Relaxed structures: Pnma CaTiO3(001) on Pnma LaRhO3(100)

1 cell of CaTiO3(001) on 1 of LaRhO3(100), with [100] along [001]; the film is strained by +3.4% and +1.3% in the plane and −1.6% along its normal. The learned potential PET-MAD placed the film on the substrate, for up to three pairs of terminations. DFT then relaxed up to 6 Å on each side of the interface, with the rest of the substrate held and the rest of the film rigid, and the same atoms of each slab alone.

The interface (14 Ca, 16 La, 90 O, 16 Rh and 14 Ti atoms), relaxed in r2SCAN+rVV10:
150
Lattice="5.5137 0 0 0 7.8813 0 0 0 53.76" pbc="T T F"
O 4.577 0.152 6.684
O 4.574 3.784 6.686
La 5.465 5.908 7.326
O 2.372 1.965 7.497
Rh 2.915 0.082 7.734
Rh 2.913 3.846 7.736
La 5.485 1.969 7.839
O 3.226 5.907 7.778
O 1.098 4.309 8.77
O 1.102 7.502 8.774
O 3.773 0.321 9.504
O 3.771 3.627 9.507
La 2.617 5.912 10.163
O 0.523 1.97 10.253
Rh 0.001 0.001 10.479
Rh 0.002 3.937 10.48
O 4.974 5.91 10.634
La 2.795 1.972 10.898
O 1.662 4.318 11.671
O 1.657 7.504 11.675
O 4.436 0.39 12.233
O 4.436 3.55 12.233
La 0.083 5.911 13.032
O 2.22 1.97 13.248
Rh 2.757 0 13.379
Rh 2.757 3.941 13.379
O 3.294 5.911 13.51
La 5.431 1.97 13.726
O 1.078 4.331 14.525
O 1.078 7.491 14.525
O 3.834 0.39 15.094
O 3.834 3.55 15.094
La 2.674 5.911 15.892
O 0.537 1.97 16.109
Rh 0 0 16.239
Rh 0 3.941 16.239
O 4.977 5.911 16.37
La 2.84 1.97 16.587
O 1.679 4.331 17.385
O 1.679 7.491 17.385
O 4.436 0.39 17.954
O 4.436 3.55 17.954
La 0.083 5.911 18.753
O 2.22 1.97 18.969
Rh 2.757 0 19.1
Rh 2.757 3.941 19.1
O 3.294 5.911 19.231
La 5.431 1.97 19.447
O 1.078 4.331 20.246
O 1.078 7.491 20.246
O 3.834 0.39 20.814
O 3.834 3.55 20.814
La 2.674 5.911 21.613
O 0.537 1.97 21.829
Rh 0 0 21.96
Rh 0 3.941 21.96
O 4.977 5.911 22.091
La 2.84 1.97 22.308
O 1.679 4.331 23.106
O 1.679 7.491 23.106
O 4.44 0.382 23.672
O 4.439 3.558 23.671
La 0.087 5.911 24.487
O 2.243 1.971 24.719
Rh 2.765 3.962 24.816
Rh 2.765 7.862 24.815
O 3.297 5.912 25.034
La 5.449 1.972 25.14
O 1.103 4.35 25.973
O 1.104 7.472 25.973
O 3.85 0.351 26.496
O 3.852 3.593 26.5
La 2.684 5.913 27.453
O 0.492 1.971 27.554
Rh 0.005 3.954 27.648
Rh 0.001 7.87 27.644
La 2.85 1.972 27.888
O 5.029 5.912 27.887
O 1.656 4.101 28.805
O 1.65 7.735 28.802
O 4.312 0.339 29.279
O 4.328 3.603 29.291
O 3.04 5.919 30.202
Ca 5.441 5.894 30.188
Ca 0.164 1.931 30.324
Ti 2.782 3.98 30.422
Ti 2.78 7.797 30.415
O 2.518 1.989 30.553
O 1.112 7.58 31.443
O 1.123 4.284 31.46
O 3.839 4.103 31.989
O 3.842 7.751 31.99
O 5.454 2.009 32.648
Ca 2.528 5.884 32.95
Ca 2.997 1.95 33.037
Ti 0.014 3.854 32.997
Ti 0.005 7.794 33.037
O 0.06 5.95 33.375
O 1.615 0.295 34.084
O 1.626 3.665 34.081
O 4.385 0.311 34.578
O 4.394 3.66 34.581
O 2.866 5.911 35.271
Ti 2.766 0 35.641
Ca 0.258 1.97 35.581
Ti 2.766 3.941 35.64
Ca 5.274 5.911 35.699
O 2.666 1.97 36.01
O 1.151 4.234 36.724
O 1.151 7.589 36.723
O 3.908 4.234 37.196
O 3.908 7.587 37.195
O 5.422 1.97 37.909
Ca 2.517 5.911 38.22
Ti 0.009 0.001 38.279
Ca 3.015 1.97 38.338
Ti 0.009 3.94 38.279
O 0.11 5.911 38.648
O 1.624 0.294 39.362
O 1.624 3.647 39.363
O 4.38 0.294 39.833
O 4.381 3.647 39.834
O 2.866 5.911 40.548
Ti 2.766 0 40.918
Ca 0.258 1.97 40.859
Ti 2.766 3.941 40.917
Ca 5.274 5.911 40.976
O 2.666 1.97 41.287
O 1.151 4.234 42.001
O 1.151 7.589 42
O 3.909 4.236 42.48
O 3.916 7.578 42.473
O 5.392 1.949 43.218
Ca 2.508 5.925 43.49
Ti 5.46 0.06 43.567
Ca 2.992 1.991 43.584
Ti 5.457 4.014 43.595
O 0.15 5.892 43.904
O 1.739 0.227 44.514
O 1.731 3.712 44.524
O 4.509 0.173 45.17
O 4.5 3.769 45.173
Ti 2.522 0.044 46.132
Ti 2.516 3.909 46.138
O 2.939 5.916 46.066
Ca 5.355 5.932 46.191
Ca 5.428 1.982 46.367
O 2.945 1.974 46.451
O 1.054 4.011 47.092
O 1.058 7.826 47.087

The strained slab of Pnma CaTiO3(001) alone (14 Ca, 42 O and 14 Ti atoms), relaxed in r2SCAN+rVV10:
70
Lattice="5.5137 0 0 0 7.8813 0 0 0 30.72" pbc="T T F"
O 4.419 0.056 6.549
O 4.422 3.885 6.547
O 2.536 5.914 7.226
Ca 0.046 5.91 7.304
Ca 0.128 1.961 7.457
Ti 2.966 3.977 7.511
Ti 2.963 7.846 7.514
O 2.563 1.973 7.585
O 0.989 4.096 8.455
O 0.982 7.739 8.457
O 3.765 4.171 9.12
O 3.759 7.663 9.125
O 5.336 1.989 9.749
Ca 2.995 1.961 10.149
Ti 0.043 3.88 10.053
Ca 2.503 5.899 10.052
Ti 0.043 7.843 10.075
O 0.108 5.934 10.397
O 1.591 0.304 11.146
O 1.594 3.649 11.142
O 4.354 0.29 11.656
O 4.354 3.667 11.66
O 2.858 5.912 12.344
Ti 2.759 0.001 12.714
Ca 0.251 1.971 12.655
Ti 2.758 3.942 12.713
Ca 5.266 5.911 12.773
O 2.658 1.971 13.084
O 1.143 4.234 13.797
O 1.144 7.59 13.796
O 3.901 4.235 14.269
O 3.901 7.588 14.268
O 5.414 1.971 14.982
Ca 2.51 5.911 15.294
Ti 0.002 0.001 15.352
Ca 3.007 1.971 15.411
Ti 0.002 3.941 15.352
O 0.102 5.912 15.722
O 1.616 0.294 16.435
O 1.617 3.648 16.436
O 4.372 0.294 16.906
O 4.374 3.648 16.908
O 2.858 5.912 17.621
Ca 0.251 1.971 17.932
Ti 2.759 0.001 17.991
Ti 2.758 3.942 17.991
Ca 5.266 5.911 18.05
O 2.658 1.971 18.361
O 1.143 4.234 19.075
O 1.144 7.59 19.073
O 3.908 7.579 19.546
O 3.902 4.237 19.553
O 5.385 1.95 20.291
Ti 5.452 0.06 20.64
Ca 2.5 5.926 20.564
Ca 2.984 1.992 20.657
Ti 5.45 4.015 20.668
O 0.142 5.893 20.978
O 1.731 0.227 21.588
O 1.724 3.713 21.597
O 4.502 0.174 22.244
O 4.493 3.77 22.247
O 2.931 5.916 23.139
Ti 2.514 0.045 23.205
Ti 2.509 3.91 23.211
Ca 5.348 5.933 23.265
Ca 5.421 1.982 23.44
O 2.938 1.974 23.525
O 1.047 4.012 24.165
O 1.051 7.827 24.16

The interface (14 Ca, 16 La, 90 O, 16 Rh and 14 Ti atoms), relaxed in r2SCAN+rVV10:
150
Lattice="5.5137 0 0 0 7.8813 0 0 0 53.76" pbc="T T F"
O 0.769 3.782 6.609
O 4.546 7.867 6.62
O 2.494 1.834 7.303
La 5.409 5.768 7.431
La 5.453 1.83 7.699
O 3.092 5.752 7.732
Rh 2.888 7.808 7.691
Rh 2.443 3.696 7.754
O 1.068 7.503 8.7
O 1.229 4.506 9.048
O 4.052 3.386 9.108
O 3.78 0.299 9.433
O 0.588 1.946 10.175
La 2.694 5.976 10.208
Rh 0.016 0.002 10.432
Rh 0.024 3.881 10.474
O 5.002 5.882 10.584
La 2.872 2.018 10.791
O 1.663 7.54 11.624
O 1.665 4.33 11.654
O 4.436 0.39 12.184
O 4.436 3.55 12.184
La 0.083 5.911 12.983
O 2.22 1.97 13.2
Rh 2.757 0 13.33
Rh 2.757 3.941 13.33
O 3.294 5.911 13.461
La 5.431 1.97 13.677
O 1.078 4.331 14.476
O 1.078 7.491 14.476
O 3.834 0.39 15.045
O 3.834 3.55 15.045
La 2.674 5.911 15.843
O 0.537 1.97 16.06
Rh 0 0 16.191
Rh 0 3.941 16.191
O 4.977 5.911 16.322
La 2.84 1.97 16.538
O 1.679 4.331 17.336
O 1.679 7.491 17.336
O 4.436 0.39 17.905
O 4.436 3.55 17.905
La 0.083 5.911 18.704
O 2.22 1.97 18.92
Rh 2.757 0 19.051
Rh 2.757 3.941 19.051
O 3.294 5.911 19.182
La 5.431 1.97 19.398
O 1.078 4.331 20.197
O 1.078 7.491 20.197
O 3.834 0.39 20.766
O 3.834 3.55 20.766
La 2.674 5.911 21.564
O 0.537 1.97 21.781
Rh 0 0 21.912
Rh 0 3.941 21.912
O 4.977 5.911 22.042
La 2.84 1.97 22.259
O 1.679 4.331 23.057
O 1.679 7.491 23.057
O 4.459 0.379 23.604
O 4.444 3.537 23.575
La 0.113 5.82 24.543
Rh 2.797 0.016 24.726
O 2.29 1.986 24.723
Rh 2.806 3.95 24.733
O 3.288 5.925 24.853
La 5.48 1.914 25.052
O 1.119 7.636 25.848
O 4.097 3.46 26.149
O 1.315 4.215 26.216
O 3.895 0.411 26.479
O 5.081 5.991 27.15
La 2.697 6.085 27.256
Rh 0.079 0.007 27.627
La 2.674 2.097 27.626
Rh 5.179 4.097 27.729
O 0.319 2.063 27.965
O 3.318 4.216 28.599
O 1.809 7.694 28.822
O 4.58 7.775 29.289
O 5.499 4.317 29.715
O 3.242 2.062 30.078
Ca 0.357 2.138 30.407
Ca 0.587 6.338 30.416
Ti 3.229 0.193 30.459
Ti 3.47 4.144 30.521
O 3.151 5.955 30.82
O 1.574 0.394 31.522
O 1.841 3.694 31.625
O 4.365 0.353 31.98
O 4.533 3.665 31.997
O 0.428 5.983 32.706
Ca 3.08 2.13 33.028
Ti 0.626 4.163 33.03
Ti 0.552 0.229 33.134
Ca 3.562 6.06 33.188
O 0.653 2.034 33.494
O 2.159 4.379 34.195
O 2.138 7.689 34.169
O 4.912 4.349 34.631
O 4.891 7.686 34.632
O 3.411 2.099 35.357
Ti 3.312 0.129 35.726
Ti 3.312 4.07 35.727
Ca 0.804 6.04 35.668
Ca 0.306 2.099 35.785
O 3.212 6.04 36.096
O 1.696 0.422 36.81
O 1.697 3.777 36.809
O 4.454 0.423 37.282
O 4.454 3.776 37.281
O 0.454 6.04 37.995
Ca 3.063 2.099 38.306
Ti 0.555 0.128 38.365
Ti 0.555 4.07 38.365
Ca 3.56 6.04 38.424
O 0.656 2.099 38.734
O 2.169 4.363 39.448
O 2.17 7.717 39.449
O 4.925 4.363 39.919
O 4.927 7.717 39.921
O 3.411 2.099 40.634
Ca 0.804 6.04 40.945
Ti 3.312 0.129 41.003
Ti 3.312 4.07 41.004
Ca 0.306 2.099 41.062
O 3.212 6.04 41.373
O 1.696 0.422 42.087
O 1.697 3.777 42.086
O 4.455 0.424 42.566
O 4.461 3.767 42.559
O 0.424 6.019 43.304
Ca 3.053 2.114 43.577
Ti 0.489 0.202 43.681
Ti 0.492 4.129 43.653
Ca 3.537 6.061 43.67
O 0.696 2.08 43.991
O 2.284 4.296 44.601
O 2.277 7.782 44.61
O 5.055 4.243 45.257
O 5.046 7.839 45.259
Ti 3.062 0.097 46.224
O 3.484 2.104 46.152
Ti 3.067 4.114 46.218
Ca 0.387 2.121 46.277
O 3.491 6.043 46.538
Ca 0.46 6.051 46.453
O 1.6 0.199 47.178
O 1.604 4.014 47.173
